Relaxed structures: Fm-3m Rh2P(110) on Fd-3m La2Hf2O7(110)

4 cells of Rh2P(110) on 1 of La2Hf2O7(110), with [1-10] along [1-10]; the film is strained by −2.4% and −2.4% in the plane and +2.4% along its normal. The learned potential PET-MAD placed the film on the substrate, for up to three pairs of terminations. DFT then relaxed up to 6 Å on each side of the interface, with the rest of the substrate held and the rest of the film rigid, and the same atoms of each slab alone.

The interface (20 Hf, 20 La, 70 O, 24 P and 48 Rh atoms), relaxed in r2SCAN+rVV10:
182
Lattice="7.5917 0 0 0 10.7363 0 0 0 44.8" pbc="T T F"
O 1.687 8.109 6.843
O 5.905 8.106 6.848
La 3.79 9.571 7.053
Hf 7.59 9.229 7.187
O 1.476 0.012 7.404
O 6.118 0.011 7.403
O 3.797 0.723 8.682
La 1.924 6.697 8.815
La 5.668 6.697 8.814
O 0 2.124 8.935
O 3.796 5.185 8.924
O 3.793 8.301 8.87
Hf 1.805 1.203 9.005
Hf 5.788 1.2 9.005
O 0.001 5.505 8.952
O 0.002 8.545 8.999
O 2.256 2.701 10.37
O 5.335 2.703 10.367
O 1.581 10.7 10.507
O 6.01 10.699 10.509
La 7.59 4.045 10.67
Hf 3.795 4.097 10.695
Hf 0 9.323 10.897
La 3.795 9.255 10.911
O 2.236 5.364 11.192
O 5.355 5.362 11.194
O 1.579 8.074 11.183
O 6.014 8.072 11.18
O 3.796 0 12.716
La 1.898 1.342 12.716
La 5.694 1.342 12.716
O 0 2.684 12.716
O 3.796 3.165 12.716
O 0 5.849 12.716
Hf 1.898 6.71 12.716
Hf 5.694 6.71 12.716
O 3.796 7.572 12.716
O 0 10.256 12.716
O 2.238 5.368 14.274
O 5.354 5.368 14.274
O 1.558 8.052 14.274
O 6.034 8.052 14.274
La 0 4.026 14.614
Hf 3.796 4.026 14.614
Hf 0 9.394 14.614
La 3.796 9.394 14.614
O 1.558 0 14.954
O 6.034 0 14.954
O 2.238 2.684 14.954
O 5.354 2.684 14.954
O 3.796 0.481 16.512
Hf 1.898 1.342 16.512
Hf 5.694 1.342 16.512
O 0 2.203 16.512
O 3.796 4.887 16.512
O 0 5.368 16.512
La 1.898 6.71 16.512
La 5.694 6.71 16.512
O 3.796 8.052 16.512
O 0 8.533 16.512
O 1.558 0 18.07
O 6.034 0 18.07
O 2.238 2.684 18.07
O 5.354 2.684 18.07
La 0 4.026 18.41
Hf 3.796 4.026 18.41
Hf 0 9.394 18.41
La 3.796 9.394 18.41
O 2.238 5.368 18.75
O 5.354 5.368 18.75
O 1.558 8.052 18.75
O 6.034 8.052 18.75
O 3.796 0.039 20.284
La 1.918 1.414 20.286
La 5.671 1.417 20.286
O 0 2.719 20.349
O 3.796 3.178 20.34
O 0 5.874 20.259
Hf 1.886 6.667 20.295
Hf 5.706 6.667 20.295
O 3.796 7.569 20.305
O 0.001 10.293 20.309
O 2.221 5.335 21.829
O 5.37 5.335 21.829
O 1.55 8.042 21.841
O 6.042 8.042 21.84
Hf 0 9.333 22.134
La 3.797 9.272 22.082
Hf 3.796 4.103 22.349
La 0 4.007 22.399
O 1.604 10.71 22.534
O 5.988 10.709 22.533
O 2.255 2.705 22.675
O 5.337 2.704 22.674
Hf 1.822 1.227 24.013
Hf 5.77 1.227 24.013
O 0 2.107 24.091
O 3.796 5.166 24.083
O 0 5.502 24.068
La 1.929 6.695 24.113
La 5.663 6.695 24.115
O 3.796 8.216 24.051
O 0 8.679 24.06
O 3.796 0.739 24.315
O 1.483 0.066 25.695
O 6.109 0.066 25.694
Hf 0 9.314 25.943
La 3.795 9.59 25.928
O 1.723 8.136 26.018
O 5.87 8.136 26.018
Rh 1.821 0.121 28.003
Rh 5.764 0.121 28.003
Rh 1.85 8.147 28.108
Rh 5.734 8.147 28.109
P 3.793 1.471 28.151
P 7.589 1.54 28.233
Rh 1.916 2.841 28.184
Rh 5.67 2.841 28.184
Rh 1.907 5.428 28.212
Rh 5.679 5.428 28.212
P 3.793 6.786 28.247
P 7.589 6.743 28.308
Rh 3.793 0.106 30.017
P 1.891 9.516 30.019
P 5.695 9.516 30.019
Rh 7.589 0.111 30.104
Rh 3.793 8.153 30.107
Rh 3.793 2.777 30.153
Rh 7.589 2.79 30.159
P 1.904 4.122 30.175
P 5.682 4.122 30.175
Rh 3.793 5.468 30.176
Rh 7.589 5.459 30.189
Rh 7.589 8.152 30.157
Rh 1.911 0.091 32.074
Rh 5.675 0.091 32.074
P 3.793 1.427 32.096
P 7.589 1.421 32.113
Rh 1.896 2.789 32.129
Rh 5.69 2.789 32.129
Rh 1.898 5.47 32.138
Rh 5.688 5.47 32.138
P 3.793 6.84 32.117
P 7.589 6.839 32.132
Rh 1.904 8.175 32.108
Rh 5.682 8.175 32.108
Rh 3.793 0.114 34.104
Rh 7.589 0.114 34.104
Rh 3.793 2.78 34.104
Rh 7.589 2.78 34.104
P 1.895 4.132 34.1
P 5.691 4.132 34.1
Rh 3.793 5.482 34.104
Rh 7.589 5.482 34.104
Rh 3.793 8.148 34.104
Rh 7.589 8.148 34.104
P 1.895 9.5 34.1
P 5.691 9.5 34.1
Rh 1.895 0.101 36.061
Rh 5.691 0.101 36.061
P 3.794 1.448 36.093
P 7.59 1.448 36.093
Rh 1.896 2.793 36.062
Rh 5.691 2.793 36.062
Rh 1.895 5.469 36.061
Rh 5.691 5.469 36.061
P 3.794 6.816 36.093
P 7.59 6.816 36.093
Rh 1.896 8.161 36.062
Rh 5.691 8.161 36.062
Rh 0 0.124 38.024
Rh 3.795 0.124 38.024
Rh 3.793 2.77 38.025
Rh 7.589 2.77 38.025
P 1.897 4.132 38
P 5.692 4.132 38
Rh 0 5.492 38.024
Rh 3.795 5.492 38.024
Rh 3.793 8.138 38.025
Rh 7.589 8.138 38.025
P 1.897 9.5 38
P 5.692 9.5 38

The strained slab of Fm-3m Rh2P(110) alone (24 P and 48 Rh atoms), relaxed in r2SCAN+rVV10:
72
Lattice="7.5917 0 0 0 10.7363 0 0 0 23.04" pbc="T T F"
Rh 1.894 0.083 6.574
Rh 5.69 0.083 6.574
P 3.792 1.45 6.586
P 7.588 1.45 6.586
Rh 1.894 2.817 6.574
Rh 5.69 2.818 6.574
Rh 1.894 5.451 6.574
Rh 5.69 5.451 6.574
P 3.792 6.819 6.586
P 7.588 6.819 6.586
Rh 1.894 8.186 6.574
Rh 5.69 8.186 6.574
Rh 3.792 0.115 8.54
Rh 7.588 0.115 8.54
Rh 3.792 2.786 8.54
Rh 7.588 2.786 8.54
P 1.894 4.134 8.529
P 5.69 4.134 8.529
Rh 3.792 5.483 8.54
Rh 7.588 5.483 8.54
Rh 3.792 8.154 8.54
Rh 7.588 8.154 8.54
P 1.894 9.503 8.529
P 5.69 9.503 8.529
Rh 1.894 0.098 10.522
Rh 5.69 0.098 10.522
P 3.792 1.45 10.519
P 7.588 1.45 10.519
Rh 1.894 2.802 10.522
Rh 5.69 2.802 10.522
Rh 1.894 5.466 10.522
Rh 5.69 5.466 10.522
P 3.792 6.818 10.519
P 7.588 6.818 10.519
Rh 1.894 8.17 10.522
Rh 5.69 8.17 10.522
Rh 3.792 0.117 12.508
Rh 7.588 0.117 12.508
Rh 3.792 2.782 12.508
Rh 7.587 2.782 12.508
P 1.894 4.135 12.504
P 5.69 4.135 12.504
Rh 3.792 5.485 12.508
Rh 7.588 5.485 12.508
Rh 3.792 8.15 12.508
Rh 7.587 8.15 12.508
P 1.894 9.503 12.504
P 5.69 9.503 12.504
Rh 1.894 0.104 14.465
Rh 5.69 0.104 14.465
P 3.793 1.451 14.498
P 7.588 1.451 14.498
Rh 1.895 2.796 14.466
Rh 5.69 2.796 14.466
Rh 1.894 5.472 14.465
Rh 5.69 5.472 14.465
P 3.793 6.819 14.498
P 7.588 6.819 14.498
Rh 1.895 8.164 14.466
Rh 5.69 8.164 14.466
Rh 3.794 0.127 16.429
Rh 7.59 0.127 16.429
Rh 3.792 2.773 16.43
Rh 7.588 2.773 16.43
P 1.895 4.135 16.404
P 5.691 4.135 16.404
Rh 3.794 5.495 16.429
Rh 7.59 5.495 16.429
Rh 3.792 8.141 16.43
Rh 7.588 8.141 16.43
P 1.895 9.503 16.404
P 5.691 9.503 16.404
